Relaxed surfaces of Mg6SnO8 (P4332)

Miller indices refer to the conventional cell with roughly a = 8.5 Å. A slab's termination, or an adsorbate's site, needn't be the most stable one. Unless it was free, the lattice is the bulk crystal's, which may come from another functional.

A (100) slab (48 Mg, 64 O and 8 Sn atoms), relaxed in r2SCAN:
120
Lattice="8.5004 0 0 0 8.5004 0 0 0 29.4774" pbc="T T F"
O 5.434 5.288 6.95
Mg 3.074 1.02 7.236
O 0.965 5.138 7.248
Mg 7.545 0.951 7.323
O 5.351 1.077 7.254
O 1.041 1.24 7.281
O 3.217 3.253 7.325
O 7.382 3.263 7.344
Mg 3.158 5.328 7.313
Sn 7.437 5.361 7.34
Mg 5.312 7.466 7.342
Mg 1.115 3.164 7.367
Mg 5.268 3.174 7.351
O 3.35 7.378 7.359
O 7.282 7.387 7.368
O 3.16 1.017 9.26
O 7.463 1.039 9.399
Mg 1.068 1.065 9.381
Mg 5.309 1.063 9.385
Mg 3.184 3.174 9.426
Mg 7.44 3.174 9.398
Mg 1.056 5.312 9.445
O 7.561 5.342 9.389
O 3.045 5.363 9.381
Sn 3.186 7.447 9.421
O 5.285 3.057 9.462
O 1.08 3.18 9.471
Mg 7.43 7.442 9.465
O 5.27 7.573 9.478
O 1.106 7.467 9.57
O 7.386 3.224 11.398
Mg 7.439 1.069 11.546
Mg 1.058 3.187 11.55
Sn 5.316 3.187 11.547
O 3.243 3.328 11.507
Mg 3.188 5.314 11.55
O 3.224 7.299 11.497
O 7.411 7.413 11.534
O 0.924 1.101 11.602
O 5.453 1.117 11.584
O 1.036 5.289 11.581
Mg 7.438 5.309 11.563
Mg 1.067 7.446 11.553
Mg 5.309 7.447 11.556
O 5.35 5.261 11.691
O 1.102 7.49 13.538
O 1.204 3.14 13.638
O 5.173 3.151 13.624
O 7.487 0.925 13.715
Sn 1.062 1.064 13.675
Mg 5.314 1.064 13.677
Mg 3.189 3.189 13.675
Mg 1.066 5.316 13.675
O 3.163 5.34 13.701
Mg 5.31 5.315 13.676
O 7.475 5.454 13.727
Mg 3.188 7.438 13.679
Mg 7.437 7.44 13.676
O 5.285 7.466 13.65
O 3.138 1.027 13.817
O 5.362 5.277 15.66
Mg 3.191 1.064 15.801
O 5.338 1.09 15.776
Mg 7.435 1.066 15.802
O 1.025 1.204 15.75
Mg 1.063 3.19 15.801
O 3.215 3.216 15.827
Mg 5.312 3.188 15.798
O 1.013 5.175 15.763
Mg 3.187 5.314 15.801
Sn 7.438 5.315 15.802
Mg 5.312 7.439 15.802
O 7.296 7.39 15.84
O 7.399 3.24 15.939
O 3.327 7.401 15.853
O 3.15 1.011 17.786
O 7.465 1.038 17.896
Mg 1.063 1.059 17.915
Mg 5.312 1.064 17.928
O 1.089 3.163 17.944
Mg 3.191 3.197 17.921
Mg 7.434 3.196 17.924
Mg 1.061 5.319 17.931
O 3.048 5.368 17.894
O 7.577 5.351 17.875
Sn 3.185 7.437 17.931
Mg 7.442 7.437 17.928
O 5.276 3.049 17.98
O 5.258 7.578 17.97
O 1.115 7.474 18.08
O 7.394 3.217 19.907
Mg 7.444 1.061 20.033
Mg 1.07 3.192 20.013
O 3.23 3.323 20
O 3.216 7.307 20.016
O 7.42 7.43 20.007
O 0.939 1.091 20.088
O 5.456 1.112 20.096
Sn 5.314 3.196 20.056
O 1.038 5.289 20.078
Mg 3.191 5.313 20.093
Mg 7.433 5.315 20.097
Mg 1.061 7.424 20.079
Mg 5.317 7.424 20.052
O 5.34 5.267 20.217
Sn 1.063 1.111 22.138
O 1.219 3.137 22.109
O 5.151 3.128 22.119
Mg 3.188 3.215 22.136
Mg 3.232 7.424 22.126
Mg 7.386 7.415 22.111
O 1.119 7.513 22.134
O 7.535 0.888 22.229
Mg 5.342 1.077 22.164
Mg 0.955 5.202 22.155
O 3.149 5.328 22.224
Mg 5.426 5.27 22.242
O 7.46 5.49 22.197
O 5.284 7.503 22.152
O 3.067 1.038 22.527
